Relaxed structures from a DFT study of these cases:
- the reaction Zr(Me2amd)* + H(Me2amd)(g) → Zr(Me2amd)2* + H* (on O) (Me2amd = N,N'-dimethylacetamidinate) at a top Zr atom (originally bonded to 6 O) on bare monoclinic ZrO2(-111)
- a top Zr atom (originally bonded to 6 O) carrying 1 Me2amd (the surface has 1 H on its O atoms; Me2amd = N,N'-dimethylacetamidinate) on bare monoclinic ZrO2(-111)
- a top Zr atom (originally bonded to 6 O) carrying 2 Me2amd (the surface has 2 H on its O atoms; Me2amd = N,N'-dimethylacetamidinate) on bare monoclinic ZrO2(-111)

They can include metastable forms and reference structures, such as a clean host or a free molecule. Learned potentials proposed many of the starting structures, and made any amorphous part.

A slab (C8H20N4O72Zr36), relaxed in r2SCAN+rVV10 with the first 36 atoms held:
140
Lattice="11.9703 0 0 -4.9808 11.1149 0 0 0 27.5" pbc="T T F"
O 8.003 3.232 6
O 2.352 6.937 6
O -3.298 10.642 6
O 10.682 0.442 6.446
O 5.031 4.147 6.446
O -0.619 7.852 6.446
O 4.436 0.532 6.537
O -1.214 4.237 6.537
O 5.106 7.942 6.537
O 8.232 0.659 6.926
Zr 9.528 2.347 6.899
O 2.582 4.364 6.926
Zr 3.877 6.052 6.899
O -3.069 8.069 6.926
Zr -1.773 9.757 6.899
O 1.8 2.027 7.142
O 8.12 5.732 7.142
O 2.47 9.437 7.142
Zr 3.832 2.599 7.155
Zr -1.819 6.304 7.155
Zr 4.501 10.009 7.155
Zr 6.307 0.128 7.431
Zr 0.589 0.353 7.428
Zr 0.657 3.833 7.431
Zr 6.909 4.058 7.428
Zr 6.976 7.538 7.431
Zr 1.258 7.763 7.428
O 5.876 2.143 7.948
O 0.226 5.848 7.948
O 6.546 9.553 7.948
O -0.562 2.257 8.149
O 5.758 5.962 8.149
O 0.108 9.667 8.149
O 8.593 3.098 8.498
O 2.943 6.803 8.498
O -2.708 10.508 8.498
O 3.767 2.961 9.14
O -1.878 6.632 9.128
O 4.443 10.376 9.134
O 6.703 0.223 9.513
O 1.046 3.915 9.534
O 7.361 7.616 9.506
O 6.565 4.016 9.735
O 0.905 7.71 9.731
O 0.249 0.331 9.754
Zr 5.54 2.073 10.03
Zr -0.077 5.77 10.058
Zr 6.201 9.494 10.056
O 4.254 0.473 10.178
O -1.383 4.166 10.247
O 4.922 7.877 10.196
Zr 6.026 6.02 10.309
Zr 0.404 9.708 10.278
Zr -0.285 2.32 10.398
Zr 8.626 3.598 10.49
Zr 2.955 7.301 10.507
Zr -2.68 11.011 10.492
O 9.74 1.737 10.627
O 4.093 5.426 10.584
O -1.549 9.132 10.588
Zr -2.843 7.552 10.706
Zr 8.468 0.114 10.774
Zr 2.795 3.868 10.784
O 1.792 1.891 11.095
O 8.083 5.589 11.07
O 2.45 9.294 11.051
O 7.309 2.007 11.299
O 1.661 5.692 11.316
O -3.988 9.389 11.257
O 4.565 2.936 11.642
O -1.114 6.631 11.622
O 5.224 10.333 11.653
O 0.439 10.242 12.289
O 6.067 6.512 12.369
O -0.213 2.784 12.497
O 3.315 7.349 12.611
O -2.338 11.045 12.625
O 8.913 3.719 12.675
O -3.203 7.469 12.791
O 8.077 0.038 12.855
O 2.45 3.736 12.897
Zr 1.502 1.742 13.241
Zr 7.78 5.515 13.229
Zr 7.711 2.07 13.349
Zr 2.132 9.247 13.328
Zr -3.64 9.427 13.338
O 0.267 0.137 13.365
O 0.861 7.587 13.412
Zr 2.073 5.802 13.517
Zr 4.54 3.246 13.606
Zr -1.114 7.046 13.577
O 6.587 3.877 13.705
Zr 5.241 10.768 13.7
O 5.797 1.5 13.889
Zr 4.944 7.283 13.949
Zr -0.493 10.935 13.894
O 9.66 1.643 13.959
O 0.137 5.207 13.952
O 6.48 8.859 13.967
O 4.15 5.213 14.057
Zr -1.367 3.641 14.158
O -2.39 5.571 14.24
O -1.746 9.048 14.242
O 4.004 9.207 14.314
O 3.312 1.684 14.354
O 1.013 9.987 14.801
O 6.625 6.314 14.982
H 1.872 3.666 15.243
O 2.911 6.89 15.224
N 0.363 2.207 15.327
H 6.311 5.502 15.397
H 2.457 7.641 15.625
N 11.074 0.248 15.823
H 8.046 1.486 15.845
C 1.344 3.09 16.001
N 9.138 3.261 15.95
C -0.229 1.31 16.205
H 7.039 2.911 16.192
H -1.245 6.768 16.337
C 8.023 2.452 16.371
N -1.174 4.641 16.358
H 5.28 9.53 16.375
H 2.105 2.514 16.531
H 0.367 6.031 16.476
H 0.878 3.809 16.669
C 9.59 4.256 16.712
C -0.677 5.925 16.775
C 5.602 10.451 16.856
H 8.422 5.899 17.34
H 8.068 2.181 17.432
H 4.735 10.856 17.392
H 6.37 10.193 17.59
C -0.098 1.609 17.681
H -0.136 2.682 17.849
C 8.772 4.949 17.76
H -0.728 6.07 17.86
H 7.898 4.37 18.05
H 0.852 1.242 18.079
H 11.072 1.145 18.249
H 9.359 5.179 18.65
